Relaxed surfaces of Ti3N2Au2 (R-3m)

Miller indices refer to the conventional cell with roughly a = 3.0 Å, c = 34.2 Å. A slab's termination, or an adsorbate's site, needn't be the most stable one. Unless it was free, the lattice is the bulk crystal's, which may come from another functional.

A (0001) slab with H added as an adsorbate (Au8HN8Ti12), relaxed in r2SCAN with the first 16 atoms held:
29
Lattice="6.1224 0 0 -3.0612 5.3022 0 0 0 23.522" pbc="T T F"
Au 0 0 6.122
Au 3.061 0 6.122
Au -1.531 2.651 6.122
Au 1.531 2.651 6.122
Ti 0 1.767 8.235
Ti 3.061 1.767 8.235
Ti -1.531 4.418 8.235
Ti 1.531 4.418 8.235
N 1.531 0.884 9.254
N 4.592 0.884 9.254
N 0 3.535 9.254
N 3.061 3.535 9.254
Ti 0 0 10.511
Ti 3.061 0 10.511
Ti -1.531 2.651 10.511
Ti 1.531 2.651 10.511
N 0 1.774 11.757
N 3.061 1.767 11.768
N -1.525 4.415 11.757
N 1.525 4.415 11.757
Ti 1.508 0.87 12.784
Ti 4.615 0.87 12.784
Ti 0 3.535 12.778
Ti 3.061 3.561 12.784
Au 3.061 0.01 14.865
Au 1.54 2.646 14.865
Au 4.583 2.646 14.865
Au 0 0 15.025
H 0 0 16.673

A (0001) slab with H added as an adsorbate (Au8HN8Ti12), relaxed in r2SCAN with the first 16 atoms held:
29
Lattice="6.1224 0 0 -3.0612 5.3022 0 0 0 23.522" pbc="T T F"
Au 0 0 6.122
Au 3.061 0 6.122
Au -1.531 2.651 6.122
Au 1.531 2.651 6.122
Ti 0 1.767 8.235
Ti 3.061 1.767 8.235
Ti -1.531 4.418 8.235
Ti 1.531 4.418 8.235
N 1.531 0.884 9.254
N 4.592 0.884 9.254
N 0 3.535 9.254
N 3.061 3.535 9.254
Ti 0 0 10.511
Ti 3.061 0 10.511
Ti -1.531 2.651 10.511
Ti 1.531 2.651 10.511
N 0 1.767 11.762
N 3.062 1.764 11.766
N -1.527 4.42 11.766
N 1.523 4.423 11.755
Ti 1.529 0.884 12.779
Ti 4.6 0.879 12.779
Ti 0.008 3.53 12.779
Ti 3.034 3.551 12.802
Au 4.531 2.686 14.85
Au 0.07 5.262 14.876
Au 0.074 0.076 14.95
Au 1.502 2.549 14.95
H 0.753 1.332 16.172
